Relaxed point defects in HgCd2S3 (Cc)

Each is one defect in a periodic cell, named by the atoms that it adds and removes. Nearby atoms may have rearranged, and its site needn't be the most stable one. Unless it was free, the lattice is the bulk crystal's, which may come from another functional.

One interstitial Cu atom (Cd16CuHg8S24), relaxed in r2SCAN+rVV10 with the lattice free:
49
Lattice="-6.0274 -6.2702 6.8019 -5.9584 6.2607 6.8544 -8.3013 18.7214 -6.7784" pbc="T T T"
Hg -5.81 11.245 -3.541
Hg -9.515 17.708 -3.349
S -7.097 13.509 -2.85
S -10.685 15.558 -2.536
S -10.644 19.828 -2.456
Hg -7.56 12.773 -0.629
Cd -3.506 3.187 0.038
Cd -10.851 11.367 0.049
Cd -10.703 15.487 -0.017
Cd -7.155 9.264 0.069
Cd -14.258 17.688 0.061
S -11.833 17.616 0.804
S -4.774 5.219 0.889
S -11.919 13.489 0.932
S -8.362 7.251 0.962
S -12.018 9.332 0.952
S -8.456 11.276 1.011
Cd -15.553 19.761 3.339
Cd -4.735 1.092 3.519
Cd -8.361 3.193 3.517
Hg -4.747 5.242 3.456
Cd -8.342 7.331 3.495
Cd -11.884 9.45 3.498
Cd -11.957 13.527 3.469
Cd -15.494 15.629 3.482
Hg -8.266 11.577 3.665
S -5.906 -1.022 4.296
S -5.967 3.152 4.343
S -5.947 7.339 4.323
S -9.559 13.649 4.309
S -9.557 5.266 4.356
S -9.512 9.413 4.353
S -13.129 11.463 4.361
S -13.11 15.607 4.379
S -16.654 17.713 4.368
Hg -6.044 -5.206 6.832
Hg -9.645 1.06 6.822
Cd -6.024 3.17 6.885
Cd -9.621 5.197 6.881
Cd -13.129 11.487 6.894
Hg -16.717 13.552 6.908
S -7.197 1.039 7.612
S -7.168 -3.072 7.726
S -10.815 3.157 7.747
S -7.223 5.243 7.72
S -10.648 7.37 7.813
Cu -12.552 8.328 7.752
S -14.366 9.447 7.807
Cd -10.754 3.121 10.288

One S vacancy (Cd20Hg10S29), relaxed in r2SCAN+rVV10:
59
Lattice="-9.5843 0 6.7759 -8.3714 6.2182 -6.7745 -26.327 0 -6.7731" pbc="T T T"
Hg -35.941 5.152 -10.197
Hg -28.642 5.156 -10.055
S -29.916 3.085 -9.298
S -33.514 5.206 -9.332
S -26.209 5.195 -9.22
Cd -22.51 2.715 -6.92
Cd -12.055 5.159 -6.882
Hg -26.405 1.055 -6.849
Cd -29.822 3.156 -6.764
Cd -33.535 5.159 -6.79
Cd -19.177 5.252 -6.787
Cd -40.692 5.07 -6.742
Cd -26.055 5.311 -6.66
S -34.772 3.1 -5.957
S -16.753 5.206 -6.003
S -9.645 5.188 -5.993
S -23.961 0.97 -5.934
S -20.296 3.12 -5.91
S -27.395 3.239 -5.949
S -38.29 5.165 -5.878
S -31.134 5.165 -5.914
Hg -23.989 5.228 -4.199
Cd -31.109 1.025 -3.437
Cd -23.944 1.069 -3.379
Cd -16.728 1.06 -3.424
Cd -34.733 3.089 -3.418
Cd -27.474 3.119 -3.401
Cd -5.989 3.128 -3.418
Cd -20.381 3.16 -3.351
Hg -16.733 5.155 -3.449
Hg -31.119 5.313 -3.362
Cd -13.231 3.036 -3.295
S -25.029 3.271 -2.725
S -21.727 5.17 -2.65
S -28.715 1.074 -2.561
S -32.328 3.107 -2.575
S -17.974 3.102 -2.553
S -28.7 5.183 -2.55
S -21.54 1.043 -2.545
S -10.812 3.078 -2.517
S -14.342 5.19 -2.519
S -14.446 0.993 -2.29
Cd -25.08 3.202 -0.157
Hg -7.137 1.072 -0.129
Hg -28.653 0.972 0.011
Hg -21.527 1.034 0.013
Cd -10.888 3.018 0.031
Cd -17.914 3.162 -0.005
Hg -14.828 0.4 0.296
S -12.192 0.973 0.806
S -26.237 1.103 0.809
S -4.738 1.072 0.813
S -15.546 3 0.83
S -19.097 1.065 0.858
S -22.769 3.104 0.912
Cd -12.05 0.975 3.337
Cd -19.122 1.054 3.408
S -16.705 0.99 4.115
S -9.634 1.024 4.155
